Relaxed structures: P63/mmc WS2(0001) on P63mc ZnO(0001)A

4 cells of WS2(0001) on 4 of ZnO(0001)A, with [1-210] along [11-20]; the film is strained by +2.0% and +2.0% in the plane and −0.6% along its normal. The learned potential PET-MAD placed the film on the substrate, for up to three pairs of terminations. DFT then relaxed up to 6 Å on each side of the interface, with the rest of the substrate held and the rest of the film rigid, and the same atoms of each slab alone.

The strained slab of P63/mmc WS2(0001) alone (32 S and 16 W atoms), relaxed in r2SCAN+rVV10:
48
Lattice="6.4641 0 0 -3.232 5.5981 0 0 0 34.56" pbc="T T F"
S -0.003 1.871 6.507
S 3.229 1.871 6.507
S -1.619 4.67 6.507
S 1.613 4.671 6.507
W 3.228 0.006 8.051
W 6.46 0.006 8.051
W 1.612 2.805 8.051
W 4.844 2.805 8.051
S -0.004 1.873 9.594
S 3.228 1.872 9.594
S -1.621 4.671 9.594
S 1.611 4.672 9.595
S -0.004 0.006 12.645
S 3.228 0.006 12.645
S -1.62 2.805 12.645
S 1.612 2.805 12.645
W -0.004 1.872 14.189
W 3.228 1.872 14.189
W -1.62 4.671 14.189
W 1.612 4.671 14.189
S -0.004 0.005 15.733
S 3.228 0.005 15.733
S -1.62 2.804 15.733
S 1.612 2.804 15.733
S -0.003 1.873 18.82
S 3.229 1.873 18.82
S -1.619 4.672 18.82
S 1.613 4.672 18.82
W -0.003 0.007 20.365
W 3.229 0.007 20.365
W -1.619 2.806 20.365
W 1.613 2.806 20.365
S -0.003 1.873 21.91
S 3.229 1.873 21.91
S -1.619 4.672 21.91
S 1.613 4.672 21.91
S -0.004 0.007 24.964
S 3.228 0.007 24.964
S -1.62 2.806 24.964
S 1.612 2.806 24.964
W -0.003 1.871 26.508
W 3.229 1.871 26.508
W -1.619 4.67 26.508
W 1.613 4.67 26.508
S -0.002 0.007 28.053
S 3.23 0.007 28.053
S -1.618 2.806 28.053
S 1.614 2.806 28.053

The interface (36 O, 32 S, 16 W and 36 Zn atoms), relaxed in r2SCAN+rVV10:
120
Lattice="6.4641 0 0 -3.232 5.5981 0 0 0 60.48" pbc="T T F"
O 1.612 0.902 7.507
O -0.032 3.749 7.513
O 3.259 3.75 7.51
Zn -1.618 4.667 8.016
Zn 0.236 2.005 8.089
Zn 2.99 2.005 8.085
Zn 1.613 4.393 8.079
O -0.012 1.861 10.028
O 3.242 1.861 10.024
O 1.615 4.678 10.021
O -1.617 4.666 10.065
Zn 1.615 0.912 10.664
Zn 4.846 0.931 10.667
Zn -0.019 3.743 10.663
Zn 3.249 3.742 10.663
O 1.616 0.933 12.634
O 4.848 0.933 12.634
O 0 3.732 12.634
O 3.232 3.732 12.634
Zn 0 1.866 13.259
Zn 3.232 1.866 13.259
Zn -1.616 4.665 13.259
Zn 1.616 4.665 13.259
O 0 1.866 15.235
O 3.232 1.866 15.235
O -1.616 4.665 15.235
O 1.616 4.665 15.235
Zn 1.616 0.933 15.86
Zn 4.848 0.933 15.86
Zn 0 3.732 15.86
Zn 3.232 3.732 15.86
O 1.616 0.933 17.836
O 4.848 0.933 17.836
O 0 3.732 17.836
O 3.232 3.732 17.836
Zn 0 1.866 18.461
Zn 3.232 1.866 18.461
Zn -1.616 4.665 18.461
Zn 1.616 4.665 18.461
O 0 1.866 20.437
O 3.232 1.866 20.437
O -1.616 4.665 20.437
O 1.616 4.665 20.437
Zn 1.616 0.933 21.062
Zn 4.848 0.933 21.062
Zn 0 3.732 21.062
Zn 3.232 3.732 21.062
O 1.616 0.933 23.038
O 4.848 0.933 23.038
O 0 3.732 23.038
O 3.232 3.732 23.038
Zn 0 1.866 23.663
Zn 3.232 1.866 23.663
Zn -1.616 4.665 23.663
Zn 1.616 4.665 23.663
O 3.249 1.896 25.649
O -1.634 4.657 25.641
O 1.648 4.668 25.649
O -0.007 1.864 25.682
Zn 1.65 0.926 26.193
Zn 0.009 3.768 26.193
Zn 4.82 0.919 26.254
Zn 3.237 3.738 26.32
O 1.684 0.924 28.175
O 0.021 3.804 28.175
O 4.795 0.907 28.283
O 3.249 3.748 28.353
Zn -0.015 1.863 28.484
Zn 3.21 1.874 28.947
Zn 1.607 4.65 28.949
Zn -1.57 4.697 28.876
O 0.574 2.206 30.287
S -1.343 4.833 31.312
S 3.498 2.042 31.465
S 1.895 4.819 31.471
S 0.379 2.09 31.784
W 5.094 1.087 33.018
W 3.639 3.971 33.007
W 1.972 0.911 33.057
W 0.146 4.059 33.057
S 0.306 2.047 34.513
S 3.503 2.067 34.542
S 1.917 4.814 34.537
S -1.377 4.814 34.753
S 0.281 0.179 37.752
S 3.513 0.179 37.752
S -1.335 2.978 37.752
S 1.897 2.978 37.752
W 1.897 1.112 39.297
W 5.129 1.112 39.297
W 0.281 3.911 39.297
W 3.513 3.911 39.297
S 0.281 0.178 40.841
S 3.513 0.178 40.841
S -1.335 2.977 40.841
S 1.897 2.977 40.841
S 1.898 1.112 43.928
S 5.13 1.112 43.928
S 0.282 3.911 43.928
S 3.514 3.911 43.928
W 0.282 0.179 45.472
W 3.514 0.179 45.472
W -1.334 2.978 45.472
W 1.898 2.978 45.472
S 1.898 1.112 47.017
S 5.13 1.112 47.017
S 0.282 3.911 47.017
S 3.514 3.911 47.017
S 0.282 0.179 50.071
S 3.514 0.179 50.071
S -1.334 2.978 50.071
S 1.898 2.978 50.071
W 1.897 1.111 51.616
W 5.129 1.111 51.616
W 0.281 3.91 51.616
W 3.513 3.91 51.616
S 0.283 0.178 53.16
S 3.515 0.178 53.16
S -1.333 2.977 53.16
S 1.899 2.977 53.16
